Relaxed crystal structures

Sc5Sb2Te2 (Cmce), relaxed in r2SCAN+rVV10:
{"group": "Cmce", "cell": {"a": 14.448, "b": 7.653, "c": 7.629}, "sites": [["Sc", "4a", 0, 0, 0], ["Sc", "16g", 0.1344, 0.1552, 0.3424], ["Sb", "8f", 0, 0.1473, 0.6439], ["Te", "8d", 0.2008, 0, 0]]}

Hf5Tl2Te2 (I4/mmm), relaxed in r2SCAN+rVV10:
{"group": "I4/mmm", "cell": {"a": 3.76, "c": 31.301}, "sites": [["Hf", "2a", 0, 0, 0], ["Hf", "4e", 0, 0, 0.4525], ["Hf", "4e", 0, 0, 0.1038], ["Te", "4e", 0, 0, 0.3555], ["Tl", "4e", 0, 0, 0.2173]]}

Ta5Bi2Te2 (P4/mmm), relaxed in r2SCAN+rVV10:
{"group": "P4/mmm", "cell": {"a": 3.396, "c": 18.712}, "sites": [["Ta", "1a", 0, 0, 0], ["Ta", "2h", 0.5, 0.5, 0.0851], ["Ta", "2g", 0, 0, 0.1676], ["Te", "2h", 0.5, 0.5, 0.2513], ["Bi", "2g", 0, 0, 0.4199]]}

Nb5Tl2Te2 (I4/mmm), relaxed in r2SCAN+rVV10:
{"group": "I4/mmm", "cell": {"a": 3.439, "c": 34.515}, "sites": [["Nb", "2a", 0, 0, 0], ["Nb", "4e", 0, 0, 0.4541], ["Nb", "4e", 0, 0, 0.0911], ["Te", "4e", 0, 0, 0.3654], ["Tl", "4e", 0, 0, 0.2152]]}

Nb5Pb2Te2 (I4/mmm), relaxed in r2SCAN+rVV10:
{"group": "I4/mmm", "cell": {"a": 3.43, "c": 35.827}, "sites": [["Nb", "2a", 0, 0, 0], ["Nb", "4e", 0, 0, 0.4558], ["Nb", "4e", 0, 0, 0.0878], ["Te", "4e", 0, 0, 0.37], ["Pb", "4e", 0, 0, 0.2171]]}

Nb5Hg2Te2 (I4/mmm), relaxed in r2SCAN+rVV10:
{"group": "I4/mmm", "cell": {"a": 3.44, "c": 33.857}, "sites": [["Nb", "2a", 0, 0, 0], ["Nb", "4e", 0, 0, 0.4533], ["Nb", "4e", 0, 0, 0.0928], ["Te", "4e", 0, 0, 0.363], ["Hg", "4e", 0, 0, 0.2175]]}

Nb5Bi2Te2 (Pmna), relaxed in r2SCAN+rVV10:
{"group": "Pmna", "cell": {"a": 4.81, "b": 18.699, "c": 4.867}, "sites": [["Nb", "2a", 0, 0, 0], ["Nb", "4h", 0, 0.0851, 0.5], ["Nb", "4h", 0, 0.1686, 0.0004], ["Bi", "4h", 0, 0.4204, 0.0448], ["Te", "4h", 0, 0.2497, 0.5011]]}

Nb5Tl2Te2 (P4/mmm), relaxed in PBEsol:
{"group": "P4/mmm", "cell": {"a": 3.42, "c": 33.946}, "sites": [["Nb", "1a", 0, 0, 0], ["Nb", "2h", 0.5, 0.5, 0.0466], ["Nb", "2g", 0, 0, 0.092], ["Nb", "2h", 0.5, 0.5, 0.1377], ["Te", "2g", 0, 0, 0.1817], ["Tl", "2h", 0.5, 0.5, 0.261], ["Tl", "2g", 0, 0, 0.3316], ["Te", "2h", 0.5, 0.5, 0.411], ["Nb", "2g", 0, 0, 0.4552], ["Nb", "1d", 0.5, 0.5, 0.5]]}

Nb5Tl2Te2 (P4/mmm), relaxed in r2SCAN+rVV10:
{"group": "P4/mmm", "cell": {"a": 3.444, "c": 34.392}, "sites": [["Tl", "1a", 0, 0, 0], ["Te", "2h", 0.5, 0.5, 0.0774], ["Nb", "2g", 0, 0, 0.1213], ["Nb", "2h", 0.5, 0.5, 0.1664], ["Nb", "2g", 0, 0, 0.2123], ["Nb", "2h", 0.5, 0.5, 0.2582], ["Nb", "2g", 0, 0, 0.3034], ["Te", "2h", 0.5, 0.5, 0.3473], ["Tl", "2g", 0, 0, 0.4314], ["Tl", "1d", 0.5, 0.5, 0.5]]}

Nb5Pb2Te2 (I4/mmm), relaxed in r2SCAN+rVV10:
{"group": "I4/mmm", "cell": {"a": 3.494, "c": 33.811}, "sites": [["Nb", "2a", 0, 0, 0], ["Nb", "4e", 0, 0, 0.4547], ["Te", "4e", 0, 0, 0.0884], ["Pb", "4e", 0, 0, 0.3224], ["Nb", "4e", 0, 0, 0.2301]]}

Nb5Pb2Te2 (Cmmm), relaxed in r2SCAN+rVV10:
{"group": "Cmmm", "cell": {"a": 4.95, "b": 32.703, "c": 4.96}, "sites": [["Nb", "2a", 0, 0, 0], ["Nb", "2c", 0.5, 0, 0.5], ["Nb", "4i", 0, 0.455, 0], ["Nb", "4j", 0, 0.0461, 0.5], ["Pb", "4i", 0, 0.0995, 0], ["Te", "4j", 0, 0.4104, 0.5], ["Pb", "4i", 0, 0.3259, 0], ["Te", "4j", 0, 0.1842, 0.5], ["Nb", "4i", 0, 0.2282, 0], ["Nb", "4j", 0, 0.274, 0.5]]}

Nb5Tl2Te2 (I4/mmm), relaxed in PBEsol:
{"group": "I4/mmm", "cell": {"a": 3.414, "c": 33.945}, "sites": [["Nb", "2a", 0, 0, 0], ["Nb", "4e", 0, 0, 0.4537], ["Nb", "4e", 0, 0, 0.092], ["Te", "4e", 0, 0, 0.3638], ["Tl", "4e", 0, 0, 0.2145]]}

Nb5In2Te2 (I4/mmm), relaxed in PBEsol:
{"group": "I4/mmm", "cell": {"a": 3.435, "c": 32.144}, "sites": [["Nb", "2a", 0, 0, 0], ["Nb", "4e", 0, 0, 0.4516], ["Nb", "4e", 0, 0, 0.0975], ["Te", "4e", 0, 0, 0.3577], ["In", "4e", 0, 0, 0.2167]]}

Ta5Tl2Te2 (I4/mmm), relaxed in PBEsol:
{"group": "I4/mmm", "cell": {"a": 3.403, "c": 34.521}, "sites": [["Ta", "2a", 0, 0, 0], ["Ta", "4e", 0, 0, 0.4545], ["Ta", "4e", 0, 0, 0.0903], ["Te", "4e", 0, 0, 0.365], ["Tl", "4e", 0, 0, 0.2155]]}

Nb5Tl2Te2 (P4/nmm), relaxed in PBEsol:
{"group": "P4/nmm", "origin": 2, "cell": {"a": 3.408, "c": 34.27}, "sites": [["Nb", "2c", 0.25, 0.25, 0.0235], ["Nb", "2c", 0.25, 0.25, 0.9315], ["Nb", "2c", 0.25, 0.25, 0.1136], ["Te", "2c", 0.25, 0.25, 0.842], ["Tl", "2c", 0.25, 0.25, 0.2381], ["Tl", "2c", 0.25, 0.25, 0.6913], ["Te", "2c", 0.25, 0.25, 0.388], ["Nb", "2c", 0.25, 0.25, 0.5683], ["Nb", "2c", 0.25, 0.25, 0.4778]]}
